Relaxed surfaces of ScBiO4 (P4/m)

Miller indices refer to the conventional cell with roughly a = 10.8 Å, c = 3.3 Å. A slab's termination, or an adsorbate's site, needn't be the most stable one. Unless it was free, the lattice is the bulk crystal's, which may come from another functional.

A (100) slab (4 Bi, 16 O and 4 Sc atoms), relaxed in r2SCAN:
24
Lattice="3.2787 0 0 0 10.8897 0 0 0 24.8403" pbc="T T F"
O 0 8.898 7.214
Bi 1.639 9.013 8.515
O 1.639 0.239 8.605
O 1.639 2.768 8.981
Sc 0 1.414 9.056
O 1.639 7.027 9.266
O 0 9.092 9.943
Sc 0 7.002 10.533
O 0 4.864 10.625
Bi 1.639 3.525 10.919
O 0 2.106 11.017
O 1.639 7.108 11.908
O 1.639 3.782 12.932
O 0 8.784 13.823
Bi 1.639 7.365 13.922
O 0 6.026 14.215
Sc 0 3.887 14.308
O 0 1.797 14.898
O 1.639 3.862 15.574
Sc 0 9.476 15.784
O 1.639 8.122 15.859
O 1.639 10.651 16.235
Bi 1.639 1.877 16.326
O 0 1.991 17.627

A (311) slab (20 Bi, 80 O and 20 Sc atoms), relaxed in r2SCAN:
120
Lattice="11.3726 0 0 -2.8357 14.3976 0 0 0 28.1872" pbc="T T F"
O 7.008 9.93 6.739
O 5.738 10.448 6.987
O -0.967 8.29 7.92
O 7.651 9.833 8.025
Bi -1.357 10.259 8.055
O 0.113 3.228 8.61
Bi 3.896 7.286 8.668
O 1.603 6.302 8.773
Sc 5.907 10.513 9.017
O 5.643 2.274 9.148
Sc 0.531 8.055 9.184
O 0.378 10.141 9.335
O 2.855 3.612 9.477
O 2.549 8.601 9.588
Bi 1.121 4.55 9.82
O 5.145 8.803 9.792
O 4.186 11.348 9.799
O 7.763 0.097 9.872
Sc -0.344 1.839 9.918
Sc 4.684 3.886 9.994
O 4.441 5.969 10.129
O 9.259 10.43 10.139
Bi 7.296 2.008 10.247
O 6.697 11.975 10.223
O 9.276 2.515 10.601
O 6.872 4.109 10.594
O -0.614 5.398 10.807
Bi 8.63 12.258 10.918
Bi 3.598 9.731 11.024
O 8.349 14.39 11.024
O 0.07 8.235 11.143
Sc 4.899 12.89 11.06
O 0.469 2.956 11.257
Sc -0.109 10.316 11.278
O -0.77 12.272 11.645
O 1.925 5.743 11.681
O 1.855 10.666 11.868
O 4.506 4.061 12.008
Sc 3.886 6.104 12.145
Sc 10.168 3.706 12.172
O 3.249 13.431 12.215
O 6.737 1.998 12.281
Bi 0.168 6.617 12.398
O 3.555 8.184 12.404
O 4.507 11.035 12.445
Bi 6.487 4.125 12.646
O 5.788 14.004 12.677
O 5.982 6.173 12.925
O 8.188 12.264 12.929
O 8.442 4.45 13.118
Bi 7.735 14.358 13.192
O 9.726 7.389 13.293
O -0.754 10.277 13.381
O 10.195 2.056 13.467
Bi 2.787 11.803 13.454
Sc 6.895 0.411 13.601
O -0.423 5.017 13.566
Sc -1.046 12.311 13.75
O -1.699 14.304 13.931
O 0.973 7.826 14.004
O 0.947 12.711 14.183
O 3.619 6.233 14.256
Sc 2.966 8.226 14.438
O 5.179 1.123 14.621
Sc 9.234 5.728 14.586
O 5.934 4.083 14.72
Bi -0.867 8.735 14.733
O 2.674 10.26 14.806
O 3.566 13.149 14.894
Bi 5.557 6.18 14.995
O 7.686 1.69 15.069
O 5.105 8.274 15.258
O 7.311 14.365 15.262
Bi 9.641 2.015 15.541
O 7.504 6.533 15.51
O 8.786 9.503 15.742
O -1.634 12.353 15.783
Bi 1.753 13.92 15.789
O 9.392 4.142 15.906
Sc 0.87 0.036 16.042
Sc 5.96 2.434 16.015
O -1.329 7.107 15.972
O 0.25 2.079 16.18
O 0.065 9.872 16.32
O 2.831 0.397 16.506
O 2.69 8.265 16.543
O 4.286 3.184 16.93
Sc 2.029 10.221 16.909
O 1.85 12.303 17.044
Sc 8.393 7.647 17.127
O 4.944 6.147 17.163
Bi -1.678 10.807 17.163
Bi 4.663 8.279 17.269
O 5.37 0.742 17.38
O 9.256 2.031 17.593
O 6.853 3.625 17.586
Bi 8.832 4.132 17.94
O 6.596 8.562 17.964
O 4.034 10.107 18.048
O 0.315 0.171 18.058
Sc 0.072 2.254 18.193
Sc 5.1 4.3 18.269
O 8.365 6.043 18.315
Bi 3.635 1.59 18.367
O 9.107 9.19 18.389
O 8.148 11.735 18.396
O -0.629 11.936 18.599
O 1.901 2.528 18.71
O 1.542 10.396 18.853
O 10.485 3.865 19.039
Sc 1.39 12.482 19.003
Sc 7.385 10.025 19.171
O 0.317 14.236 19.415
Bi -1.976 13.252 19.519
O 4.643 2.912 19.577
Bi 3.277 10.278 20.132
O 5.642 10.704 20.162
O 2.887 12.247 20.267
O 7.554 10.09 21.2
O 6.284 10.607 21.449

A (311) slab (20 Bi, 80 O and 20 Sc atoms), relaxed in r2SCAN:
120
Lattice="11.3726 0 0 -2.8357 14.3976 0 0 0 28.1872" pbc="T T F"
O 6.977 10.04 6.708
O 5.709 10.51 6.99
O -0.952 8.303 7.921
O 7.641 9.892 7.961
Bi -1.307 10.279 8.056
O 0.108 3.25 8.599
Bi 3.896 7.27 8.682
O 1.617 6.308 8.767
Sc 5.911 10.511 9.048
O 5.634 2.268 9.158
Sc 0.543 8.058 9.188
O 0.415 10.148 9.33
O 2.85 3.617 9.473
O 2.562 8.591 9.608
Bi 1.12 4.559 9.819
O 5.159 8.798 9.804
O 4.183 11.335 9.806
O 7.763 0.096 9.877
Sc -0.358 1.86 9.904
Sc 4.677 3.877 10.01
O 4.443 5.962 10.145
O 9.275 10.424 10.111
O 6.687 11.971 10.236
Bi 7.288 2.005 10.256
O 9.265 2.531 10.592
O 6.86 4.104 10.604
O -0.615 5.412 10.799
Bi 8.657 12.29 10.867
O 11.179 0.036 11.02
Bi 3.607 9.722 11.042
O 0.072 8.239 11.14
Sc 4.906 12.887 11.067
O 0.462 2.971 11.246
Sc -0.103 10.321 11.277
O -0.739 12.271 11.637
O 1.923 5.748 11.678
O 1.863 10.655 11.877
O 4.497 4.053 12.022
Sc 10.16 3.715 12.166
Sc 3.882 6.099 12.162
O 3.251 13.424 12.222
O 6.735 1.994 12.291
Bi 0.165 6.623 12.397
O 3.563 8.18 12.421
O 4.513 11.031 12.454
Bi 6.48 4.12 12.658
O 5.79 14.005 12.677
O 5.974 6.167 12.94
O 8.21 12.283 12.886
O 8.437 4.453 13.117
Bi 7.742 14.364 13.173
O 9.723 7.394 13.287
O -0.753 10.279 13.374
O 10.194 2.063 13.455
Bi 2.788 11.798 13.46
Sc 6.901 0.404 13.607
O -0.428 5.022 13.56
Sc -1.046 12.319 13.726
O -1.692 14.313 13.921
O 0.971 7.828 14.001
O 0.949 12.709 14.186
O 3.612 6.224 14.266
Sc 2.966 8.219 14.461
O 5.184 1.118 14.627
Sc 9.228 5.736 14.58
O 5.935 4.076 14.732
Bi -0.868 8.74 14.727
O 2.673 10.258 14.814
O 3.569 13.143 14.9
Bi 5.55 6.174 15.014
O 7.691 1.687 15.07
O 7.318 14.371 15.247
O 5.083 8.255 15.301
Bi 9.648 2.019 15.529
O 7.503 6.532 15.51
O 8.78 9.506 15.733
O -1.643 12.357 15.766
Bi 1.755 13.914 15.79
O 9.394 4.146 15.896
Sc 0.874 0.041 16.025
Sc 5.968 2.424 16.021
O -1.331 7.113 15.965
O 0.259 2.086 16.165
O 0.058 9.883 16.311
O 2.833 0.392 16.509
O 2.659 8.267 16.55
O 4.294 3.169 16.941
Sc 2.023 10.217 16.91
O 1.849 12.298 17.047
Sc 8.387 7.65 17.12
Bi -1.687 10.816 17.146
O 4.95 6.104 17.167
Bi 4.636 8.247 17.32
O 5.371 0.727 17.388
O 9.269 2.036 17.583
O 6.863 3.609 17.595
Bi 8.841 4.135 17.931
O 0.312 0.178 18.042
O 6.606 8.567 17.951
O 4.018 10.114 18.076
Sc 0.079 2.262 18.177
Sc 5.114 4.28 18.283
O 8.365 6.043 18.31
Bi 3.636 1.581 18.368
O 9.109 9.202 18.381
O 8.134 11.739 18.383
O -0.642 11.946 18.579
O 1.905 2.523 18.714
O 1.505 10.389 18.857
O 10.495 3.872 19.029
Sc 1.377 12.479 18.999
Sc 7.382 10.027 19.139
O 0.303 14.23 19.42
Bi -1.976 13.267 19.505
O 4.647 2.889 19.589
Bi 3.227 10.258 20.131
O 5.652 10.646 20.226
O 2.872 12.235 20.266
O 7.583 10.028 21.197
O 6.316 10.498 21.479

A (110) slab (8 Bi, 32 O and 8 Sc atoms), relaxed in r2SCAN:
48
Lattice="3.2787 0 0 0 15.4004 0 0 0 29.4997" pbc="T T F"
O 0 10.862 7.299
O 1.639 3.079 7.497
Sc 0 3.58 8.403
Bi 1.639 11.447 8.484
O 1.639 4.784 9.289
O 0 12.63 9.29
O 0 7.338 9.715
O 1.639 10.043 9.936
O 0 2.211 9.986
O 1.639 14.974 10.106
Bi 1.639 6.303 10.614
Sc 0 13.965 10.942
Sc 0 9.122 10.984
Bi 1.639 1.405 11.11
O 1.639 8.092 11.727
O 0 5.483 11.774
O 1.639 12.998 11.86
O 0 0.438 12.08
O 1.639 2.985 12.409
O 0 10.555 12.507
Sc 0 4.037 13.24
Bi 1.639 11.641 13.408
O 1.639 4.824 14.305
O 0 12.587 14.365
O 0 2.813 15.134
O 1.639 10.577 15.195
Bi 1.639 3.759 16.092
Sc 0 11.364 16.26
O 0 4.846 16.992
O 1.639 12.416 17.091
O 0 14.962 17.42
O 1.639 2.402 17.639
O 0 9.917 17.725
O 1.639 7.308 17.773
Bi 1.639 13.995 18.389
Sc 0 6.279 18.515
Sc 0 1.435 18.558
Bi 1.639 9.098 18.886
O 1.639 0.426 19.394
O 0 13.189 19.513
O 1.639 5.357 19.564
O 0 8.063 19.784
O 0 2.771 20.21
O 1.639 10.616 20.211
Bi 1.639 3.954 21.015
Sc 0 11.821 21.096
O 1.639 12.321 22.003
O 0 4.538 22.201

A (101) slab (16 Bi, 64 O and 16 Sc atoms), relaxed in r2SCAN:
96
Lattice="10.8897 0 0 0 11.3726 0 0 0 26.503" pbc="T T F"
O 9.07 4.081 6.962
Bi 2.03 4.047 7.383
O 10.158 3.616 7.479
O 2.277 9.657 7.492
O 5.128 9.499 7.584
O 9.025 9.234 7.656
O 3.926 3.53 7.813
Sc 7.064 9.678 7.823
Bi 6.402 1.932 8.109
Sc 1.77 7.921 8.301
O 4.102 0.867 8.468
O 1.798 5.82 8.556
O 9.101 6.556 8.593
O 7.066 0.069 8.745
Bi 3.714 10.248 8.859
Sc 9.061 4.689 9.097
O 1.563 3.174 9.242
O 8.129 2.742 9.254
Bi 9.234 8.352 9.517
Sc 3.58 2.496 9.628
O 7.162 8.861 9.603
O 0.428 8.324 9.672
O 3.113 8.291 9.657
O 5.621 2.657 9.905
O 2.336 10.718 10.498
Bi 1.585 4.901 10.607
O 10.436 4.921 10.603
O 7.768 4.957 10.666
O 9.241 10.138 10.734
O 5.026 10.554 10.698
Sc 7.073 10.641 10.721
O 3.541 4.323 10.759
Bi 7.236 3.01 11.213
Sc 1.801 8.688 11.236
O 3.564 1.798 11.601
O 9.129 7.558 11.578
O 7.253 1.046 11.818
O 1.73 6.669 11.793
Bi 3.627 11.194 12.125
Sc 9.106 5.581 12.169
O 1.581 4.05 12.566
O 7.288 9.873 12.638
Sc 3.757 3.541 12.716
O 3.089 9.276 12.743
Bi 9.304 9.358 12.708
O 8.61 3.512 12.757
O 5.859 3.592 12.76
O 0.455 9.245 12.752
O 5.031 0.189 13.743
O 2.28 0.269 13.745
Sc 7.133 0.24 13.787
Bi 1.586 5.796 13.795
O 7.801 5.878 13.76
O 10.434 5.909 13.751
O 3.602 5.281 13.865
O 9.309 11.104 13.937
Sc 1.783 9.572 14.334
Bi 7.263 3.96 14.378
O 3.636 2.735 14.685
O 9.16 8.484 14.71
O 7.326 1.983 14.902
O 1.761 7.595 14.925
Bi 3.654 0.77 15.29
Sc 9.089 6.466 15.267
O 7.349 10.831 15.744
Sc 3.817 4.513 15.782
O 5.863 4.6 15.805
O 1.649 5.015 15.769
O 3.122 10.196 15.836
O 0.454 10.232 15.9
Bi 9.305 10.253 15.895
O 8.554 4.436 16.005
O 5.269 1.124 16.598
O 10.462 6.829 16.831
O 7.776 6.863 16.846
Sc 7.31 1.285 16.875
O 3.727 6.293 16.9
Bi 1.655 6.802 16.986
O 2.76 1.039 17.249
O 9.326 0.607 17.261
Sc 1.829 10.465 17.406
Bi 7.176 4.906 17.644
O 3.824 3.712 17.758
O 1.788 8.597 17.909
O 9.092 9.333 17.947
O 6.788 2.914 18.035
Sc 9.12 7.233 18.202
Bi 4.488 1.849 18.394
O 6.964 0.251 18.69
Sc 3.825 5.476 18.68
O 1.864 5.92 18.847
O 5.761 5.654 18.919
O 0.732 0.165 19.024
O 8.613 5.497 19.011
Bi 8.86 11.107 19.12
O 1.82 11.072 19.541

A (121) slab (16 Bi, 64 O and 16 Sc atoms), relaxed in r2SCAN:
96
Lattice="11.3726 0 0 1.8905 12.5702 0 0 0 25.3446" pbc="T T F"
O 4.199 1.116 7.427
O 11.088 7.29 7.418
O 5.968 3.8 7.583
O 12.474 10.174 7.596
O 8.495 5.539 7.675
O 3.671 11.833 7.696
O 9.496 0.524 7.905
O 4.661 6.643 7.978
Bi 13.089 12.013 8.118
Sc 6.55 5.64 8.177
Bi 5.579 2.086 8.521
Sc 12.414 8.422 8.485
Bi 10.19 5.97 8.647
Sc 5.335 12.258 8.703
O 0.314 1.493 8.85
O 6.903 7.658 8.937
Sc 9.59 2.143 9.145
Bi 4.891 8.253 9.147
O 2.915 8.752 9.488
O 7.553 2.395 9.575
O 10.232 4.108 9.596
O 5.521 10.29 9.626
O 5.277 0.349 9.705
O 12.029 6.49 9.719
O 6.835 5.32 10.2
O 1.97 11.693 10.236
O 4.887 2.985 10.29
O 9.442 7.046 10.328
O 11.738 9.132 10.265
O 2.753 0.607 10.391
Bi 0.783 1.066 10.816
Sc 7.462 7.239 10.866
O 10.182 1.839 11.034
Bi 6.731 3.533 11.219
O 5.345 7.956 11.166
Sc 2.128 9.844 11.183
Sc 4.507 1.135 11.449
Bi 11.262 7.431 11.409
O 1.255 3.007 11.513
O 7.764 9.18 11.62
Sc 10.566 3.787 11.734
Bi 5.842 9.941 11.779
O 3.889 10.391 12.202
O 8.549 4.012 12.286
O 6.219 1.889 12.392
O 11.082 5.674 12.443
O 1.651 8.048 12.408
O 6.494 11.884 12.444
O 1.068 0.662 12.901
O 5.91 4.498 12.937
O 7.853 6.872 12.901
O 12.715 10.656 12.953
O 3.673 2.155 13.142
O 10.385 8.534 13.058
Bi 1.72 2.605 13.566
Sc 8.368 8.759 13.611
O 11.17 3.366 13.725
O 6.307 9.539 13.832
Bi 7.673 5.115 13.936
Sc 3.055 11.411 13.896
Bi 12.204 9.012 14.125
Sc 5.434 2.701 14.162
O 2.217 4.589 14.178
O 8.752 10.706 14.31
Sc 11.473 5.306 14.479
Bi 6.779 11.479 14.529
O 9.493 5.5 15.017
O 4.808 11.939 14.953
O 5.592 0.852 15.109
O 7.196 3.414 15.08
O 12.099 7.225 15.145
O 2.675 9.56 15.054
O 6.905 6.055 15.625
O 2.285 12.197 15.639
O 2.041 2.255 15.718
O 8.703 8.437 15.749
O 11.382 10.15 15.77
O 4.647 3.793 15.856
Bi 2.671 4.293 16.198
Sc 9.344 10.403 16.2
O 12.031 4.888 16.408
O 7.248 11.053 16.495
Sc 2.227 0.287 16.642
Bi 8.744 6.575 16.698
Bi 1.983 10.459 16.823
Sc 6.521 4.124 16.86
Bi 5.846 0.532 17.227
Sc 12.384 6.906 17.168
O 2.901 5.903 17.366
O 9.438 12.022 17.44
O 3.891 0.713 17.649
O 6.461 2.372 17.748
O 10.44 7.006 17.67
O 1.594 8.746 17.762
O 7.847 5.255 17.927
O 3.363 11.429 17.917

A (231) slab (20 Bi, 80 O and 20 Sc atoms), relaxed in r2SCAN:
120
Lattice="12.7116 0 0 5.074 13.7691 0 0 0 27.329" pbc="T T F"
O 8.88 5.395 7.635
O 7.282 2.735 8.058
O 10.271 8.594 8.116
O 4.036 8.956 8.218
Bi 8.999 10.056 8.721
O 10.099 11.831 8.666
Bi 8.879 3.707 8.789
Sc 9.022 6.911 8.826
O 7.581 8.415 8.789
O 4.627 1.501 9.12
O 13.656 8.22 9.055
O 7.26 11.034 9.068
Sc 5.789 9.493 9.155
O 10.89 3.831 9.378
Sc 6.509 1.752 9.713
Bi 15.536 8.405 9.724
O 1.842 0.237 9.785
O 10.805 6.852 9.84
Sc 11.845 8.668 9.82
Bi 2.846 1.964 9.903
O 1.284 3.241 9.871
O 12.442 10.658 10.188
O 8.501 2.326 10.34
O 3.718 3.995 10.279
O 8.637 5.163 10.383
O 5.165 11.174 10.352
O 9.9 9.805 10.559
O 4.907 8.511 10.689
Bi 10.728 11.79 10.675
Sc 6.914 12.333 10.772
O 11.763 13.702 10.814
Sc 1.85 4.895 10.889
Bi 10.748 5.157 11.01
O 2.729 6.775 10.952
O 15.288 9.915 11.172
O 6.249 2.965 11.362
O 8.957 12.55 11.444
O 12.741 5.516 11.647
O 12.553 8.557 11.806
O 3.467 1.835 11.962
Sc 8.186 3.385 12.024
Bi 4.567 10.107 12.029
Sc 13.441 10.485 12.008
Bi 4.509 3.697 12.166
O 14.166 12.443 12.436
O 10.156 3.856 12.483
O 5.346 5.63 12.498
O 6.568 10.532 12.545
O 11.606 11.579 12.597
O 6.678 13.269 12.644
O 2.762 4.757 12.686
O 10.368 6.507 12.656
Bi 12.434 13.511 12.872
Sc 3.52 6.72 13.005
Sc 3.592 0.074 13.077
O 8.284 1.669 13.172
Bi 12.323 7.045 13.193
O 4.293 8.63 13.422
O 16.921 11.638 13.488
O 5.599 0.462 13.632
O 7.932 4.677 13.697
O 14.395 7.27 13.841
O 14.312 10.278 13.907
Bi 6.282 11.862 14.136
O 5.247 3.469 14.157
Sc 9.939 5.064 14.252
Sc 15.085 12.188 14.324
Bi 6.17 5.397 14.457
O 10.769 0.382 14.643
O 11.927 5.639 14.685
O 6.999 7.329 14.732
O 8.237 12.401 14.673
O 3.375 1.283 14.846
O 12.037 8.376 14.784
O 13.259 13.278 14.831
O 4.439 6.465 14.893
Bi 9.021 1.441 15.163
Sc 5.345 1.754 15.305
Sc 5.164 8.422 15.321
Bi 14.037 8.801 15.3
O 10.063 3.304 15.367
O 6.052 10.35 15.523
O 5.864 13.392 15.682
O 9.648 6.358 15.885
O 7.281 2.174 15.967
O 3.317 8.993 16.157
Bi 7.857 13.751 16.319
Sc 11.681 0.244 16.44
O 15.875 12.133 16.377
O 6.842 5.205 16.515
Sc 11.69 6.575 16.557
O 13.698 10.397 16.64
Bi 7.877 7.118 16.654
O 8.705 9.103 16.77
O 9.968 13.745 16.946
O 9.813 1.144 17.05
O 5.029 2.813 16.989
O 13.44 7.734 16.977
O 6.163 8.249 17.141
Bi 10.685 3.175 17.426
O 12.247 1.897 17.458
O 11.688 4.902 17.544
Sc 6.76 10.24 17.509
O 7.8 12.056 17.489
Sc 7.022 3.386 17.616
Bi 15.78 10.503 17.606
O 2.641 1.307 17.951
O 8.904 3.638 18.209
Sc 12.816 9.415 18.174
O 11.345 7.874 18.261
O 4.949 10.687 18.274
Bi 4.651 1.432 18.54
O 11.024 10.493 18.54
Sc 9.583 11.996 18.503
Bi 9.605 8.851 18.608
O 8.506 7.077 18.663
O 14.569 9.952 19.111
O 8.334 10.314 19.213
O 6.249 2.403 19.271
O 9.725 13.513 19.694

A (131) slab (20 Bi, 80 O and 20 Sc atoms), relaxed in r2SCAN:
120
Lattice="11.3726 0 0 2.8357 14.3976 0 0 0 27.8603" pbc="T T F"
O 11.346 7.9 7.513
O 8.528 6.474 7.944
O 4.691 7.739 8.073
O 5.964 4.843 8.207
O 4.173 2.22 8.55
Sc 6.579 6.739 8.455
Sc 12.741 8.915 8.614
O 7.02 8.806 8.807
Bi 10.179 7.03 8.908
Bi 5.039 9.538 8.887
O 5.556 11.546 9.015
O 3.011 10.02 9.059
O 1.746 0.455 9.164
O 9.449 1.639 9.196
O 13.406 13.138 9.375
Bi 5.554 3.355 9.466
Bi 11.172 0.645 9.582
O 11.871 10.305 9.736
O 11.626 2.805 9.936
O 12.111 7.628 10.031
Sc 3.418 1.048 10.056
Sc 9.534 3.435 10.142
O 10.189 5.447 10.211
O 9.511 8.473 10.306
O 7.516 3.831 10.456
O 6.877 6.801 10.496
Sc 13.517 11.518 10.465
Sc 7.487 8.816 10.806
O 5.249 1.881 10.941
O 5.415 9.549 10.941
O 4.861 4.583 11.026
O 7.795 10.858 11.091
Bi 5.853 11.67 11.109
O 6.52 13.727 11.318
Bi 11.289 9.052 11.353
O 3.891 12.143 11.511
O 2.727 2.255 11.567
O 11.44 0.721 11.714
Bi 0.758 2.744 11.939
Bi 6.709 5.27 11.857
O 10.146 3.521 12.052
O 13.056 9.857 12.134
O 12.736 12.542 12.164
O 1.207 4.783 12.287
Sc 10.528 5.565 12.396
Sc 4.469 2.983 12.513
O 10.424 10.552 12.586
O 11.042 7.567 12.735
O 8.517 5.928 12.84
O 7.874 8.86 12.885
Sc 3.094 13.457 12.958
Sc 8.421 10.899 13.069
O 6.344 11.689 13.188
O 6.193 3.881 13.303
O 5.885 6.557 13.345
O 8.752 12.945 13.45
Bi 6.816 13.728 13.48
Bi 12.246 11.146 13.617
O 4.608 1.365 13.803
O 4.858 14.218 13.85
O 3.649 4.266 14.01
O 1.063 2.721 14.057
Bi 7.634 7.337 14.243
Bi 1.691 4.756 14.38
O 11.128 5.539 14.41
O 2.622 11.926 14.515
O 10.851 0.205 14.557
O 2.163 6.795 14.672
Sc 11.458 7.585 14.791
Sc 5.413 5.027 14.903
O 12.006 9.624 14.975
O 11.362 12.556 15.02
O 8.837 10.916 15.126
Sc 1.202 1.103 15.348
O 9.456 7.931 15.274
Sc 9.352 12.918 15.464
O 7.3 13.701 15.574
O 7.144 5.942 15.696
O 6.824 8.627 15.726
O 6.898 0.565 15.808
Bi 4.914 1.341 15.921
Bi 13.171 13.214 16.003
O 5.604 3.365 16.146
O 2.945 1.831 16.293
O 4.616 6.34 16.349
O 1.987 4.757 16.542
Bi 8.591 9.432 16.507
Bi 2.654 6.814 16.752
O 12.085 7.625 16.769
O 3.646 13.901 16.834
O 11.795 2.205 16.919
O 3.093 8.935 16.919
Sc 12.393 9.668 17.055
O 9.528 0.255 17.404
Sc 6.363 6.965 17.396
O 13.003 11.683 17.364
O 10.368 10.01 17.554
O 9.691 13.037 17.649
Sc 7.51 0.651 17.719
Sc 2.253 3.038 17.804
O 7.768 10.856 17.829
O 5.418 1.281 17.924
O 8.008 8.178 18.124
Bi 5.872 3.441 18.278
Bi 11.49 0.731 18.394
O 6.474 5.346 18.485
O 7.595 2.447 18.664
O 3.925 3.631 18.697
O 2.951 6.938 18.845
O 5.496 8.463 18.802
Bi 3.469 8.945 18.973
Bi 9.701 11.454 18.952
O 12.86 9.677 19.053
Sc 7.139 9.568 19.247
O 1.499 1.866 19.31
Sc 13.3 11.745 19.405
O 13.916 13.64 19.653
O 3.816 10.744 19.788
O 11.352 12.01 19.916
O 8.534 10.584 20.347

A (201) slab (16 Bi, 64 O and 16 Sc atoms), relaxed in r2SCAN:
96
Lattice="10.8897 0 0 0 12.7116 0 0 0 25.8092" pbc="T T F"
O 7.352 11.045 7.326
O 1.078 11.248 7.593
O 2.305 12.002 7.579
Bi 9.277 10.562 7.679
Bi 6.453 3.667 7.923
O 2.033 0.638 8.048
O 0.22 7.449 7.992
O 4.989 0.069 8.294
O 4.189 2.997 8.514
Sc 6.921 12.619 8.462
O 9.255 12.482 8.562
Sc 9.559 6.322 8.677
O 7.077 2.003 8.929
O 8.211 4.719 8.871
O 1.551 5.089 9.078
O 5.598 5.105 9.243
Bi 3.714 1.136 9.394
Sc 3.459 4.691 9.457
O 7.971 7.331 9.467
Sc 1.723 11.044 9.481
Bi 1.417 7.048 9.666
O 9.217 10.08 9.836
O 3.479 6.779 9.899
O 1.603 9.191 10.294
O 10.342 6.823 10.382
O 7.238 12.479 10.448
O 3.062 12.118 10.473
Bi 7.134 5.669 10.559
Bi 9.275 12.09 10.627
O 0.441 11.985 10.711
O 2.419 2.015 10.879
Sc 7.142 1.852 11.006
Sc 9.093 8.341 11.008
O 5.086 1.746 11.079
O 9.289 1.417 11.231
O 3.788 4.56 11.432
O 7.111 3.89 11.629
O 5.78 6.747 11.852
O 1.65 6.937 11.855
Sc 1.829 0.138 12.016
O 8.416 6.526 12.036
Sc 3.721 6.562 12.037
Bi 3.789 2.736 12.387
O 7.775 9.111 12.421
Bi 1.562 8.934 12.458
O 10.408 9.107 12.454
O 3.592 8.546 12.726
O 9.107 11.831 12.746
O 7.298 1.602 13.083
O 1.783 11.029 13.064
O 0.481 1.041 13.355
O 3.114 1.037 13.388
Bi 9.328 1.214 13.351
Bi 7.101 7.412 13.422
O 2.474 3.623 13.773
Sc 7.169 3.586 13.772
Sc 9.061 10.01 13.793
O 9.24 3.211 13.954
O 5.109 3.401 13.957
O 3.778 6.258 14.18
O 7.101 5.588 14.378
O 1.601 8.731 14.578
O 5.804 8.402 14.731
Sc 1.797 1.807 14.801
Sc 3.748 8.296 14.803
O 8.471 8.133 14.93
O 10.449 10.875 15.098
Bi 1.614 10.77 15.182
Bi 3.756 4.479 15.25
O 7.828 10.742 15.337
O 0.548 3.325 15.427
O 3.652 10.381 15.361
O 9.287 0.957 15.515
O 7.411 3.369 15.911
O 1.673 0.068 15.973
Bi 9.472 3.1 16.143
O 2.919 2.817 16.342
Sc 9.167 11.815 16.329
Sc 7.431 5.458 16.353
Bi 7.176 9.012 16.415
O 5.291 5.043 16.567
O 9.338 5.059 16.731
O 2.678 5.429 16.938
O 3.813 8.145 16.881
Sc 1.331 3.826 17.132
O 1.634 10.378 17.248
O 6.701 7.151 17.295
Sc 3.969 10.24 17.347
O 5.901 10.079 17.516
O 10.67 2.699 17.818
O 8.857 9.51 17.762
Bi 4.437 6.481 17.886
Bi 1.612 12.297 18.13
O 8.585 10.858 18.23
O 9.812 11.611 18.216
O 3.538 11.814 18.483

A (120) slab (12 Bi, 48 O and 12 Sc atoms), relaxed in r2SCAN with the first 36 atoms held:
72
Lattice="3.2787 0 0 0 24.3501 0 0 0 30.485" pbc="T T F"
Bi 1.639 9.614 11.87
O 0 14.221 12.212
O 1.639 11.654 12.291
O 0 22.208 12.32
O 0 5.466 12.419
Bi 1.639 15.547 12.681
Bi 1.639 23.413 12.934
O 0 9.144 13.196
O 1.639 2.956 13.324
O 0 16.752 13.295
O 0 0.389 13.403
Bi 1.639 4.996 13.745
Sc 0 2.215 14.41
O 1.639 6.901 14.504
O 1.639 15.126 14.721
O 1.639 22.654 14.838
O 0 4.383 14.949
Sc 0 8.137 15.023
Sc 0 16.213 15.463
O 0 19.968 15.536
O 1.639 1.696 15.647
O 1.639 9.224 15.764
O 1.639 17.449 15.981
Sc 0 22.135 16.075
Bi 1.639 19.354 16.74
O 0 23.961 17.082
O 0 7.598 17.19
O 1.639 21.394 17.161
O 0 15.206 17.289
Bi 1.639 0.937 17.551
Bi 1.639 8.803 17.804
O 0 18.884 18.066
O 0 2.142 18.165
O 1.639 12.696 18.194
O 0 10.129 18.273
Bi 1.639 14.737 18.615
O 0 12.921 7.197
O 0 20.12 7.267
Bi 1.639 13.839 8.15
O 1.639 17.607 8.443
Bi 1.639 19.703 8.504
O 0 15.198 8.569
O 1.639 21.657 9.378
Sc 0 17.054 9.618
O 1.639 5.648 9.786
O 0 19.247 9.866
O 1.639 12.922 9.953
Sc 0 22.518 10.256
Sc 0 6.377 10.53
O 0 10.284 10.666
O 1.639 16.412 10.811
O 1.639 23.747 10.885
O 1.639 7.764 11.059
Sc 0 12.37 11.224
Sc 0 11.98 19.261
O 1.639 16.587 19.426
O 1.639 0.603 19.6
O 1.639 7.938 19.674
O 0 14.066 19.819
Sc 0 17.973 19.955
Sc 0 1.832 20.229
O 1.639 11.428 20.532
O 0 5.104 20.619
O 1.639 18.702 20.699
Sc 0 7.297 20.867
O 1.639 2.693 21.107
O 0 9.152 21.916
Bi 1.639 4.648 21.981
O 1.639 6.743 22.042
Bi 1.639 10.511 22.335
O 0 4.231 23.218
O 0 11.429 23.289
